Relaxed structures from a DFT study of these cases:
- tricarbonyl(trimethylenemethane)ruthenium adsorbed on Si0.5Ge0.5(100)-(2×1), with one H on each dimer atom
- the reaction Ge-H* + Ru(tmm)(CO)3 → Ge-Ru(CO)3(tmm·H)* (Ru(tmm)(CO)3 = tricarbonyl(trimethylenemethane)ruthenium) on Si0.5Ge0.5(100)-(2×1), with one H on each dimer atom
- the reaction Si-H* + Ru(tmm)(CO)3 → Si-Ru(CO)3(tmm·H)* (Ru(tmm)(CO)3 = tricarbonyl(trimethylenemethane)ruthenium) on Si0.5Ge0.5(100)-(2×1), with one H on each dimer atom
- the reaction Ru(tmm)(CO)3 → Ru(tmm)(CO)2* + CO (Ru(tmm)(CO)3 = tricarbonyl(trimethylenemethane)ruthenium) on Si0.5Ge0.5(100)-(2×1), with one H on each dimer atom

They can include metastable forms and reference structures, such as a clean host or a free molecule. Learned potentials proposed many of the starting structures, and made any amorphous part.

A slab (C7Ge28H30O3RuSi28), relaxed in r2SCAN+rVV10 with the first 32 atoms held:
97
Lattice="11.0667 0 0 0 11.0667 0 0 0 30" pbc="T T F"
H 3.598 0.842 6.015
H 9.121 0.841 6.006
H 4.704 1.916 6.021
H 10.257 1.954 6.036
H 0.807 3.582 6.037
H 6.372 3.599 6.017
H 1.93 4.685 6.029
H 7.483 4.721 6.046
H 9.133 6.326 6.044
H 3.584 6.371 6
H 4.724 7.488 6.036
H 10.237 7.505 6.044
H 0.831 9.102 6.049
H 6.342 9.119 6.042
H 1.928 10.234 6.017
H 7.467 10.225 6.018
Ge 2.767 0 6.959
Ge 8.3 0 6.959
Si 0 2.767 6.959
Ge 5.533 2.767 6.959
Ge 2.767 5.533 6.959
Si 8.3 5.533 6.959
Si 0 8.3 6.959
Si 5.533 8.3 6.959
Si 1.383 1.383 8.343
Ge 6.917 1.383 8.343
Si 4.15 4.15 8.343
Ge 9.683 4.15 8.343
Si 1.383 6.917 8.343
Si 6.917 6.917 8.343
Ge 4.15 9.683 8.343
Ge 9.683 9.683 8.343
Si 2.724 2.809 9.675
Si 0.051 5.514 9.702
Ge 5.532 5.532 9.721
Ge 2.754 8.275 9.741
Si 8.26 8.303 9.689
Si 5.55 11.047 9.713
Ge 11.064 0.044 9.76
Ge 8.331 2.741 9.787
Ge 4.12 1.387 10.982
Ge 9.668 6.901 10.987
Si 1.369 4.133 11.137
Si 6.932 4.162 11.061
Si 1.394 9.697 11.054
Si 9.714 1.399 11.228
Ge 4.16 6.916 11.223
Ge 6.905 9.667 11.168
Si 2.768 11.056 12.343
Ge 5.536 2.772 12.37
Si 8.281 5.544 12.353
Ge 11.057 8.321 12.371
Si 0.035 2.771 12.574
Ge 2.728 5.493 12.628
Si 5.536 8.303 12.636
Ge 8.339 11.06 12.634
Si 1.456 1.289 13.802
Ge 9.632 4.241 13.849
Si 6.99 6.838 13.837
Si 4.083 9.779 13.823
Ge 6.833 1.437 13.938
Si 9.774 9.607 13.91
Ge 4.228 4.072 13.958
Ge 1.286 6.987 13.952
Si 5.002 0.443 15.11
Ge 3.262 2.152 15.131
Si 6.077 5.075 15.109
Si 10.511 6.053 15.143
Ge 8.789 7.786 15.122
Ge 2.258 8.907 15.114
Si 0.498 10.608 15.058
Ge 7.785 3.322 15.163
H 5.338 0.017 16.498
H 5.742 5.501 16.496
H 10.823 5.647 16.543
H 8.358 8.157 16.549
H 0.165 11.024 16.453
H 2.812 2.455 16.569
H 8.202 2.988 16.604
H 2.664 8.633 16.572
H 2.702 4.757 16.686
H 3.01 6.54 17.011
C 2.742 5.568 17.403
O 5.407 2.716 18.112
H 1.679 3.344 18.42
C 4.812 3.576 18.582
C 1.915 5.495 18.568
O 6.022 7.138 19.033
C 1.745 4.181 19.104
C 5.215 6.333 19.142
H 2.392 7.519 19.184
Ru 3.813 5.042 19.291
C 2.142 6.524 19.533
H 1.231 4.067 20.051
H 1.639 6.464 20.49
C 4.066 4.636 21.146
O 4.175 4.398 22.259

A slab (C7Ge28H30O3RuSi28), relaxed in r2SCAN+rVV10 with the first 32 atoms held:
97
Lattice="11.0667 0 0 0 11.0667 0 0 0 30" pbc="T T F"
H 3.598 0.842 6.015
H 9.121 0.841 6.006
H 4.704 1.916 6.021
H 10.257 1.954 6.036
H 0.807 3.582 6.037
H 6.372 3.599 6.017
H 1.93 4.685 6.029
H 7.483 4.721 6.046
H 9.133 6.326 6.044
H 3.584 6.371 6
H 4.724 7.488 6.036
H 10.237 7.505 6.044
H 0.831 9.102 6.049
H 6.342 9.119 6.042
H 1.928 10.234 6.017
H 7.467 10.225 6.018
Ge 2.767 0 6.959
Ge 8.3 0 6.959
Si 0 2.767 6.959
Ge 5.533 2.767 6.959
Ge 2.767 5.533 6.959
Si 8.3 5.533 6.959
Si 0 8.3 6.959
Si 5.533 8.3 6.959
Si 1.383 1.383 8.343
Ge 6.917 1.383 8.343
Si 4.15 4.15 8.343
Ge 9.683 4.15 8.343
Si 1.383 6.917 8.343
Si 6.917 6.917 8.343
Ge 4.15 9.683 8.343
Ge 9.683 9.683 8.343
Si 2.726 2.806 9.675
Si 0.05 5.513 9.703
Ge 5.534 5.535 9.721
Ge 2.755 8.278 9.741
Si 8.257 8.303 9.689
Si 5.549 11.045 9.715
Ge 11.064 0.045 9.76
Ge 8.332 2.74 9.786
Ge 4.118 1.382 10.986
Ge 9.663 6.9 10.987
Si 1.369 4.129 11.133
Si 6.934 4.164 11.059
Si 1.398 9.703 11.055
Si 9.713 1.397 11.227
Ge 4.167 6.923 11.222
Ge 6.901 9.662 11.172
Ge 5.538 2.773 12.362
Si 8.278 5.544 12.359
Ge 11.053 8.327 12.358
Si 2.77 11.054 12.359
Si 0.037 2.764 12.573
Ge 2.733 5.496 12.611
Ge 8.337 11.055 12.632
Si 5.536 8.305 12.654
Si 1.454 1.29 13.815
Ge 9.635 4.233 13.844
Ge 6.831 1.434 13.931
Ge 4.229 4.079 13.94
Si 6.99 6.833 13.855
Ge 1.29 6.99 13.92
Si 9.78 9.61 13.907
Si 4.076 9.775 13.852
Si 4.984 0.474 15.104
Ge 3.249 2.189 15.136
Si 6.076 5.057 15.114
Si 10.533 6.044 15.122
Ge 8.813 7.775 15.109
Ge 2.247 8.886 15.126
Si 0.5 10.601 15.067
Ge 7.787 3.313 15.154
H 5.329 0.093 16.505
H 5.74 5.424 16.52
H 10.868 5.652 16.524
H 8.417 8.139 16.547
H 0.165 11.012 16.461
H 2.828 2.528 16.575
H 8.194 2.982 16.599
O 5.347 8.143 16.591
H 2.601 8.55 16.582
C 5.808 8.595 17.537
O 8.456 0.156 17.596
C 7.757 10.521 18.17
H 7.862 6.753 18.91
Ru 6.612 9.309 19.109
H 9.138 8 19.348
C 8.109 7.671 19.428
C 5.229 10.573 19.504
O 4.398 0.248 19.763
H 5.671 6.781 20.04
C 5.965 7.701 20.53
C 7.353 8.04 20.584
C 7.64 9.34 21.105
H 8.659 9.704 21.068
H 5.311 8.05 21.319
H 7.024 9.728 21.907

A slab (C7Ge28H30O3RuSi28), relaxed in r2SCAN+rVV10 with the first 32 atoms held:
97
Lattice="11.0667 0 0 0 11.0667 0 0 0 30" pbc="T T F"
H 3.598 0.842 6.015
H 9.121 0.841 6.006
H 4.704 1.916 6.021
H 10.257 1.954 6.036
H 0.807 3.582 6.037
H 6.372 3.599 6.017
H 1.93 4.685 6.029
H 7.483 4.721 6.046
H 9.133 6.326 6.044
H 3.584 6.371 6
H 4.724 7.488 6.036
H 10.237 7.505 6.044
H 0.831 9.102 6.049
H 6.342 9.119 6.042
H 1.928 10.234 6.017
H 7.467 10.225 6.018
Ge 2.767 0 6.959
Ge 8.3 0 6.959
Si 0 2.767 6.959
Ge 5.533 2.767 6.959
Ge 2.767 5.533 6.959
Si 8.3 5.533 6.959
Si 0 8.3 6.959
Si 5.533 8.3 6.959
Si 1.383 1.383 8.343
Ge 6.917 1.383 8.343
Si 4.15 4.15 8.343
Ge 9.683 4.15 8.343
Si 1.383 6.917 8.343
Si 6.917 6.917 8.343
Ge 4.15 9.683 8.343
Ge 9.683 9.683 8.343
Si 2.725 2.809 9.674
Si 0.051 5.514 9.704
Ge 5.532 5.532 9.72
Ge 2.754 8.275 9.742
Si 8.259 8.303 9.689
Si 5.55 11.047 9.715
Ge 11.064 0.045 9.759
Ge 8.331 2.74 9.787
Ge 4.12 1.389 10.983
Ge 9.667 6.901 10.988
Si 1.37 4.131 11.137
Si 6.93 4.163 11.06
Si 1.394 9.699 11.052
Si 9.716 1.398 11.227
Ge 4.161 6.914 11.222
Ge 6.907 9.665 11.169
Si 2.769 11.057 12.343
Ge 5.532 2.779 12.373
Si 8.278 5.543 12.353
Ge 11.053 8.327 12.367
Si 0.038 2.767 12.575
Ge 2.73 5.491 12.629
Si 5.538 8.299 12.635
Ge 8.342 11.058 12.633
Si 1.457 1.283 13.808
Ge 9.632 4.238 13.843
Si 6.99 6.835 13.842
Si 4.083 9.773 13.819
Ge 6.836 1.439 13.93
Ge 1.284 6.991 13.938
Si 9.777 9.609 13.915
Ge 4.226 4.075 13.971
Si 5.007 0.44 15.097
Ge 3.265 2.148 15.135
Si 6.078 5.074 15.122
Si 10.511 6.052 15.128
Ge 8.791 7.785 15.123
Ge 2.261 8.903 15.111
Si 0.501 10.605 15.07
Ge 7.787 3.321 15.162
H 5.346 0.022 16.489
H 5.759 5.495 16.517
H 10.837 5.639 16.521
H 0.17 11.028 16.462
H 2.831 2.423 16.584
H 8.202 2.978 16.601
H 8.362 8.149 16.551
H 2.681 8.603 16.559
H 2.792 6.325 16.681
H 2.467 4.536 16.955
C 2.752 5.493 17.373
O 0.132 8.348 18.199
H 3.849 7.674 18.443
C 3.595 5.521 18.529
C 0.72 7.467 18.637
O 10.551 3.899 18.987
H 3.106 3.485 19.09
C 0.298 4.693 19.115
C 3.785 6.817 19.102
Ru 1.711 5.97 19.291
C 3.371 4.465 19.465
H 4.311 6.898 20.045
H 3.887 4.49 20.416
C 1.485 6.322 21.16
O 1.389 6.527 22.281

A slab (C7Ge28H30O3RuSi28), relaxed in r2SCAN+rVV10 with the first 32 atoms held:
97
Lattice="11.0667 0 0 0 11.0667 0 0 0 30" pbc="T T F"
H 3.598 0.842 6.015
H 9.121 0.841 6.006
H 4.704 1.916 6.021
H 10.257 1.954 6.036
H 0.807 3.582 6.037
H 6.372 3.599 6.017
H 1.93 4.685 6.029
H 7.483 4.721 6.046
H 9.133 6.326 6.044
H 3.584 6.371 6
H 4.724 7.488 6.036
H 10.237 7.505 6.044
H 0.831 9.102 6.049
H 6.342 9.119 6.042
H 1.928 10.234 6.017
H 7.467 10.225 6.018
Ge 2.767 0 6.959
Ge 8.3 0 6.959
Si 0 2.767 6.959
Ge 5.533 2.767 6.959
Ge 2.767 5.533 6.959
Si 8.3 5.533 6.959
Si 0 8.3 6.959
Si 5.533 8.3 6.959
Si 1.383 1.383 8.343
Ge 6.917 1.383 8.343
Si 4.15 4.15 8.343
Ge 9.683 4.15 8.343
Si 1.383 6.917 8.343
Si 6.917 6.917 8.343
Ge 4.15 9.683 8.343
Ge 9.683 9.683 8.343
Si 2.724 2.806 9.674
Si 0.05 5.513 9.702
Ge 5.533 5.535 9.721
Ge 2.754 8.278 9.742
Si 8.257 8.303 9.688
Si 5.549 11.046 9.714
Ge 11.065 0.044 9.761
Ge 8.332 2.741 9.787
Ge 4.117 1.381 10.984
Ge 9.665 6.9 10.985
Si 1.369 4.13 11.134
Si 6.933 4.165 11.059
Si 1.397 9.7 11.057
Si 9.715 1.398 11.227
Ge 4.163 6.921 11.224
Ge 6.903 9.664 11.17
Ge 5.532 2.776 12.36
Si 8.279 5.546 12.357
Ge 11.053 8.322 12.361
Si 2.771 11.054 12.359
Si 0.037 2.765 12.575
Ge 2.729 5.494 12.616
Si 5.536 8.306 12.649
Ge 8.338 11.056 12.63
Si 1.457 1.29 13.816
Ge 9.635 4.238 13.845
Si 6.991 6.841 13.85
Si 4.083 9.776 13.849
Ge 6.826 1.434 13.923
Ge 4.223 4.075 13.944
Ge 1.284 6.984 13.93
Si 9.777 9.607 13.906
Si 4.992 0.468 15.11
Ge 3.255 2.178 15.139
Ge 7.783 3.315 15.146
Si 6.074 5.063 15.096
Si 10.521 6.049 15.132
Ge 8.804 7.781 15.12
Ge 2.25 8.886 15.116
Si 0.499 10.6 15.063
H 5.342 0.095 16.51
H 5.742 5.451 16.497
H 10.837 5.653 16.534
H 0.159 11.007 16.459
H 2.832 2.499 16.58
H 8.182 2.98 16.594
H 8.41 8.149 16.558
H 2.62 8.558 16.571
O 2.564 5.309 16.994
O 5.683 8.477 16.986
C 3.151 5.892 17.786
C 5.103 7.891 17.781
H 5.493 4.321 19.095
H 6.76 5.651 19.087
Ru 4.172 6.852 19.083
C 5.778 5.32 19.402
C 2.826 8.146 19.502
O 2.026 8.914 19.781
H 3.527 4.5 20.573
C 5.211 5.867 20.595
H 6.497 7.615 20.556
C 3.853 5.497 20.843
C 5.519 7.243 20.833
H 3.327 5.965 21.666
H 5.029 7.752 21.654

A slab (C7Ge28H30O3RuSi28), relaxed in r2SCAN+rVV10 with the first 32 atoms held:
97
Lattice="11.0667 0 0 0 11.0667 0 0 0 30" pbc="T T F"
H 3.598 0.842 6.015
H 9.121 0.841 6.006
H 4.704 1.916 6.021
H 10.257 1.954 6.036
H 0.807 3.582 6.037
H 6.372 3.599 6.017
H 1.93 4.685 6.029
H 7.483 4.721 6.046
H 9.133 6.326 6.044
H 3.584 6.371 6
H 4.724 7.488 6.036
H 10.237 7.505 6.044
H 0.831 9.102 6.049
H 6.342 9.119 6.042
H 1.928 10.234 6.017
H 7.467 10.225 6.018
Ge 2.767 0 6.959
Ge 8.3 0 6.959
Si 0 2.767 6.959
Ge 5.533 2.767 6.959
Ge 2.767 5.533 6.959
Si 8.3 5.533 6.959
Si 0 8.3 6.959
Si 5.533 8.3 6.959
Si 1.383 1.383 8.343
Ge 6.917 1.383 8.343
Si 4.15 4.15 8.343
Ge 9.683 4.15 8.343
Si 1.383 6.917 8.343
Si 6.917 6.917 8.343
Ge 4.15 9.683 8.343
Ge 9.683 9.683 8.343
Si 2.726 2.807 9.676
Si 0.053 5.513 9.703
Ge 5.53 5.534 9.721
Ge 2.752 8.277 9.741
Si 8.259 8.304 9.689
Si 5.549 11.048 9.715
Ge 11.064 0.044 9.761
Ge 8.332 2.74 9.785
Ge 4.119 1.385 10.987
Ge 9.67 6.902 10.985
Si 1.371 4.13 11.137
Si 6.93 4.162 11.056
Si 1.395 9.698 11.057
Si 9.715 1.4 11.227
Ge 4.157 6.918 11.223
Ge 6.905 9.666 11.169
Si 8.28 5.544 12.344
Ge 5.538 2.774 12.369
Ge 11.057 8.32 12.371
Si 2.768 11.055 12.352
Si 0.039 2.766 12.574
Ge 2.728 5.493 12.629
Si 5.53 8.307 12.636
Ge 8.34 11.061 12.633
Si 1.458 1.287 13.815
Ge 9.629 4.237 13.835
Si 6.987 6.839 13.826
Si 4.078 9.776 13.837
Ge 6.83 1.434 13.937
Si 9.781 9.615 13.909
Ge 4.231 4.073 13.957
Ge 1.286 6.986 13.954
Si 4.996 0.451 15.115
Ge 3.258 2.167 15.141
Si 6.092 5.069 15.1
Si 10.49 6.058 15.123
Ge 8.78 7.796 15.106
Ge 2.263 8.888 15.134
Si 0.506 10.601 15.073
Ge 7.794 3.314 15.157
H 5.341 0.032 16.504
H 5.784 5.497 16.496
H 10.758 5.656 16.534
H 8.352 8.154 16.538
H 0.161 11.019 16.464
H 2.816 2.501 16.571
H 8.22 2.989 16.596
H 2.67 8.572 16.581
H 3.504 5.534 16.672
H 1.729 5.202 17.016
C 2.698 5.501 17.394
O 5.59 2.91 18.149
H 4.908 6.632 18.366
C 2.761 6.365 18.532
C 4.727 3.503 18.615
O 1.187 2.251 19.138
C 4.075 6.573 19.056
C 1.981 3.071 19.216
H 0.75 5.872 19.176
Ru 3.252 4.498 19.31
C 1.742 6.15 19.51
H 4.186 7.116 19.986
H 1.798 6.684 20.45
C 3.675 4.307 21.168
O 3.927 4.238 22.282

A slab (C7Ge28H30O3RuSi28), relaxed in r2SCAN+rVV10 with the first 32 atoms held:
97
Lattice="11.0667 0 0 0 11.0667 0 0 0 30" pbc="T T F"
H 3.598 0.842 6.015
H 9.121 0.841 6.006
H 4.704 1.916 6.021
H 10.257 1.954 6.036
H 0.807 3.582 6.037
H 6.372 3.599 6.017
H 1.93 4.685 6.029
H 7.483 4.721 6.046
H 9.133 6.326 6.044
H 3.584 6.371 6
H 4.724 7.488 6.036
H 10.237 7.505 6.044
H 0.831 9.102 6.049
H 6.342 9.119 6.042
H 1.928 10.234 6.017
H 7.467 10.225 6.018
Ge 2.767 0 6.959
Ge 8.3 0 6.959
Si 0 2.767 6.959
Ge 5.533 2.767 6.959
Ge 2.767 5.533 6.959
Si 8.3 5.533 6.959
Si 0 8.3 6.959
Si 5.533 8.3 6.959
Si 1.383 1.383 8.343
Ge 6.917 1.383 8.343
Si 4.15 4.15 8.343
Ge 9.683 4.15 8.343
Si 1.383 6.917 8.343
Si 6.917 6.917 8.343
Ge 4.15 9.683 8.343
Ge 9.683 9.683 8.343
Si 2.726 2.806 9.673
Si 0.051 5.514 9.704
Ge 5.534 5.532 9.721
Ge 2.753 8.277 9.742
Si 8.26 8.304 9.688
Si 5.553 11.046 9.714
Ge 11.062 0.045 9.76
Ge 8.332 2.739 9.788
Ge 4.122 1.385 10.981
Ge 9.666 6.904 10.987
Si 1.368 4.126 11.133
Si 6.933 4.161 11.062
Si 1.391 9.699 11.054
Si 9.712 1.395 11.232
Ge 4.165 6.918 11.22
Ge 6.914 9.669 11.171
Si 2.77 11.056 12.342
Ge 5.534 2.774 12.37
Si 8.282 5.545 12.353
Ge 11.049 8.328 12.371
Si 0.035 2.762 12.574
Ge 2.731 5.488 12.611
Si 5.546 8.304 12.635
Ge 8.343 11.057 12.652
Si 1.464 1.287 13.807
Ge 9.633 4.237 13.842
Si 6.994 6.837 13.843
Si 4.086 9.774 13.817
Ge 6.825 1.44 13.945
Ge 1.287 6.978 13.921
Si 9.784 9.607 13.939
Ge 4.225 4.078 13.951
Si 4.97 0.46 15.099
Ge 3.244 2.185 15.144
Si 6.063 5.083 15.115
Si 10.53 6.039 15.134
Ge 8.803 7.768 15.132
Ge 2.287 8.86 15.106
Si 0.546 10.58 15.061
Ge 7.777 3.337 15.154
H 5.287 0.021 16.489
H 5.726 5.498 16.508
H 10.871 5.635 16.529
H 0.276 10.994 16.469
H 2.799 2.513 16.576
H 8.202 3.01 16.591
H 8.368 8.111 16.563
H 2.69 8.532 16.553
H 7.584 0.018 16.675
H 9.342 0.426 17.029
C 8.386 0.083 17.401
O 5.405 2.571 18.129
H 6.222 9.919 18.352
C 8.353 10.279 18.537
C 6.275 1.999 18.607
C 7.045 10.012 19.049
C 8.984 2.536 19.246
O 9.736 3.396 19.186
H 10.336 10.857 19.194
Ru 7.776 1.055 19.317
C 9.355 10.534 19.522
H 6.952 9.461 19.977
H 9.317 9.994 20.459
C 7.323 1.23 21.17
O 7.05 1.304 22.278

A slab (C7Ge28H30O3RuSi28), relaxed in r2SCAN+rVV10 with the first 32 atoms held:
97
Lattice="11.0667 0 0 0 11.0667 0 0 0 30" pbc="T T F"
H 3.598 0.842 6.015
H 9.121 0.841 6.005
H 4.704 1.916 6.021
H 10.257 1.954 6.036
H 0.807 3.582 6.037
H 6.372 3.599 6.016
H 1.93 4.685 6.029
H 7.483 4.721 6.046
H 9.133 6.326 6.044
H 3.584 6.371 6
H 4.724 7.489 6.036
H 10.237 7.505 6.044
H 0.831 9.102 6.049
H 6.342 9.119 6.042
H 1.928 10.234 6.016
H 7.467 10.225 6.018
Ge 2.767 0 6.959
Ge 8.3 0 6.959
Si 0 2.767 6.959
Ge 5.533 2.767 6.959
Ge 2.767 5.533 6.959
Si 8.3 5.533 6.959
Si 0 8.3 6.959
Si 5.533 8.3 6.959
Si 1.383 1.383 8.343
Ge 6.917 1.383 8.343
Si 4.15 4.15 8.343
Ge 9.683 4.15 8.343
Si 1.383 6.917 8.343
Si 6.917 6.917 8.343
Ge 4.15 9.683 8.343
Ge 9.683 9.683 8.343
Si 2.73 2.802 9.683
Si 0.047 5.507 9.7
Ge 5.534 5.529 9.72
Ge 2.756 8.275 9.731
Si 8.259 8.307 9.693
Si 5.552 11.049 9.713
Ge 11.056 0.054 9.761
Ge 8.33 2.745 9.787
Ge 4.141 1.389 10.999
Ge 9.657 6.885 10.985
Si 1.397 9.701 11.032
Si 1.349 4.113 11.134
Si 6.932 4.161 11.066
Si 9.707 1.411 11.238
Ge 4.162 6.918 11.21
Ge 6.918 9.691 11.175
Ge 11.058 8.318 12.33
Si 2.771 11.048 12.331
Ge 5.571 2.767 12.403
Si 8.26 5.545 12.373
Si 0.01 2.77 12.61
Ge 2.72 5.476 12.583
Si 5.544 8.316 12.61
Ge 8.333 0.036 12.672
Si 1.454 1.256 13.803
Si 6.966 6.86 13.834
Si 4.102 9.777 13.799
Ge 4.208 4.075 13.921
Ge 9.579 4.251 13.905
Ge 1.291 6.972 13.887
Si 9.791 9.607 13.87
Ge 6.874 1.508 14.058
Si 0.561 10.502 15.03
Si 4.994 0.446 15.102
Ge 3.251 2.162 15.107
Si 6.005 5.118 15.091
Si 10.511 6.099 15.111
Ge 8.783 7.821 15.09
Ge 2.318 8.824 15.072
Ge 7.769 3.425 15.428
H 10.218 1.876 15.712
H 10.927 3.426 16.238
H 5.556 5.596 16.435
C 10.74 2.39 16.519
H 2.788 2.513 16.526
H 10.853 5.743 16.523
H 8.386 8.248 16.508
H 2.703 8.489 16.522
H 0.239 10.799 16.456
H 5.277 11.052 16.494
H 0.645 1.911 16.653
H 8.858 0.559 17.289
C 10.021 2.29 17.817
O 5.083 2.543 17.781
C 6.2 2.791 17.811
C 9.075 1.263 18.085
Ru 8.009 3.252 18.103
C 7.815 5.153 18.114
O 7.745 6.289 18.221
H 10.827 4.162 18.47
C 10.214 3.316 18.757
H 8.984 0.864 19.087
H 10.17 3.113 19.819
C 7.73 3.064 19.983
O 7.484 2.966 21.095

A slab (C7Ge28H30O3RuSi28), relaxed in r2SCAN+rVV10 with the first 32 atoms held:
97
Lattice="11.0667 0 0 0 11.0667 0 0 0 30" pbc="T T F"
H 3.598 0.842 6.015
H 9.121 0.841 6.005
H 4.704 1.916 6.021
H 10.257 1.954 6.036
H 0.807 3.582 6.037
H 6.372 3.599 6.017
H 1.93 4.685 6.029
H 7.483 4.721 6.046
H 9.133 6.326 6.044
H 3.584 6.371 6
H 4.724 7.489 6.036
H 10.237 7.505 6.044
H 0.831 9.102 6.049
H 6.342 9.119 6.042
H 1.928 10.234 6.017
H 7.467 10.225 6.018
Ge 2.767 0 6.959
Ge 8.3 0 6.959
Si 0 2.767 6.959
Ge 5.533 2.767 6.959
Ge 2.767 5.533 6.959
Si 8.3 5.533 6.959
Si 0 8.3 6.959
Si 5.533 8.3 6.959
Si 1.383 1.383 8.343
Ge 6.917 1.383 8.343
Si 4.15 4.15 8.343
Ge 9.683 4.15 8.343
Si 1.383 6.917 8.343
Si 6.917 6.917 8.343
Ge 4.15 9.683 8.343
Ge 9.683 9.683 8.343
Si 2.72 2.811 9.675
Si 0.053 5.508 9.699
Ge 5.533 5.532 9.73
Ge 2.756 8.276 9.739
Si 8.257 8.305 9.681
Si 5.548 11.049 9.71
Ge -0.001 0.046 9.769
Ge 8.336 2.739 9.785
Ge 4.115 1.385 10.977
Ge 9.664 6.898 10.967
Si 1.363 4.128 11.143
Si 6.945 4.16 11.064
Si 1.401 9.692 11.059
Si 9.72 1.413 11.24
Ge 4.147 6.914 11.232
Ge 6.905 9.669 11.159
Ge 5.534 2.773 12.356
Si 8.297 5.548 12.352
Ge 11.052 8.303 12.35
Si 2.769 11.059 12.352
Si 0.029 2.789 12.61
Ge 2.697 5.498 12.641
Si 5.537 8.309 12.626
Ge 8.339 11.061 12.622
Si 1.457 1.285 13.822
Si 6.993 6.837 13.809
Si 4.084 9.771 13.826
Ge 6.83 1.435 13.921
Ge 4.224 4.077 13.935
Ge 9.653 4.313 13.899
Si 9.789 9.603 13.871
Ge 1.207 6.959 13.969
Si 0.516 10.566 15.044
Si 5.003 0.446 15.101
Ge 3.274 2.166 15.133
Ge 7.768 3.338 15.125
Si 6.071 5.081 15.083
Ge 8.779 7.808 15.091
Ge 2.258 8.864 15.086
Si 10.537 6.032 15.412
O 10.803 2.43 16.316
H 8.148 8.405 16.355
H 5.352 0.037 16.495
H 5.776 5.492 16.488
O 3.067 5.843 16.474
H 0.176 10.903 16.457
H 2.863 2.504 16.58
H 8.098 3.01 16.595
H 2.644 8.597 16.553
C 11.056 3.451 16.766
C 2.028 5.566 16.863
Ru 0.408 5.042 17.694
H 8.312 6.722 17.88
H 9.488 8.048 18.004
C 9.044 7.204 18.525
H 8.765 4.566 18.836
C 1.394 4.057 19.008
C 10.072 6.251 19.029
H 0.56 7.723 19.001
C 9.743 4.885 19.177
C 0.323 6.7 19.27
H 8.51 7.595 19.398
O 2.03 3.418 19.709
H 10.157 4.299 19.986
H 0.907 6.296 20.087

A slab (C6Ge28H30O2RuSi28), relaxed in r2SCAN+rVV10 with the first 32 atoms held:
95
Lattice="11.0667 0 0 0 11.0667 0 0 0 30" pbc="T T F"
H 3.598 0.842 6.015
H 9.121 0.841 6.006
H 4.704 1.916 6.021
H 10.257 1.954 6.036
H 0.807 3.582 6.037
H 6.372 3.599 6.017
H 1.93 4.685 6.029
H 7.483 4.721 6.046
H 9.133 6.326 6.044
H 3.584 6.371 6
H 4.724 7.488 6.036
H 10.237 7.505 6.044
H 0.831 9.102 6.049
H 6.342 9.119 6.042
H 1.928 10.234 6.017
H 7.467 10.225 6.018
Ge 2.767 0 6.959
Ge 8.3 0 6.959
Si 0 2.767 6.959
Ge 5.533 2.767 6.959
Ge 2.767 5.533 6.959
Si 8.3 5.533 6.959
Si 0 8.3 6.959
Si 5.533 8.3 6.959
Si 1.383 1.383 8.343
Ge 6.917 1.383 8.343
Si 4.15 4.15 8.343
Ge 9.683 4.15 8.343
Si 1.383 6.917 8.343
Si 6.917 6.917 8.343
Ge 4.15 9.683 8.343
Ge 9.683 9.683 8.343
Si 2.723 2.808 9.673
Si 0.049 5.516 9.701
Ge 5.534 5.534 9.724
Ge 2.752 8.278 9.743
Si 8.257 8.302 9.689
Si 5.554 11.044 9.711
Ge 11.065 0.045 9.763
Ge 8.332 2.74 9.787
Ge 4.122 1.382 10.973
Ge 9.663 6.899 10.987
Si 1.365 4.134 11.132
Si 6.936 4.164 11.061
Si 1.394 9.699 11.061
Si 9.714 1.399 11.232
Ge 4.161 6.922 11.225
Ge 6.905 9.664 11.171
Si 2.782 11.054 12.346
Ge 5.532 2.772 12.354
Si 8.285 5.541 12.362
Ge 11.042 8.325 12.369
Si 0.034 2.775 12.575
Ge 2.724 5.496 12.617
Si 5.539 8.303 12.648
Ge 8.338 11.055 12.637
Si 1.473 1.301 13.789
Si 6.999 6.837 13.844
Si 4.084 9.775 13.845
Ge 6.823 1.437 13.921
Ge 4.226 4.075 13.936
Ge 9.631 4.24 13.869
Ge 1.278 6.993 13.936
Si 9.77 9.603 13.924
Si 0.518 10.62 15.032
Si 4.996 0.462 15.112
Ge 3.258 2.18 15.137
Si 6.061 5.072 15.104
Ge 2.256 8.889 15.124
Ge 7.769 3.311 15.159
Si 10.528 6.052 15.159
Ge 8.772 7.791 15.185
H 7.744 8.878 16.192
H 0.213 0.025 16.415
H 5.355 0.06 16.504
H 5.689 5.482 16.49
H 2.816 2.522 16.569
H 8.168 2.926 16.59
H 10.883 5.653 16.551
H 2.624 8.561 16.578
H 10.818 9.1 17.324
H 9.076 10.896 17.258
Ru 8.082 8.256 17.702
C 8.156 6.367 17.903
C 6.19 8.328 17.85
O 5.053 8.372 17.992
O 8.239 5.242 18.111
C 10.259 8.65 18.135
C 8.591 10.408 18.095
H 10.748 7.83 18.647
H 7.796 10.963 18.577
C 9.326 9.453 18.86
C 8.545 8.733 19.82
H 7.738 9.245 20.329
H 9.003 7.913 20.358
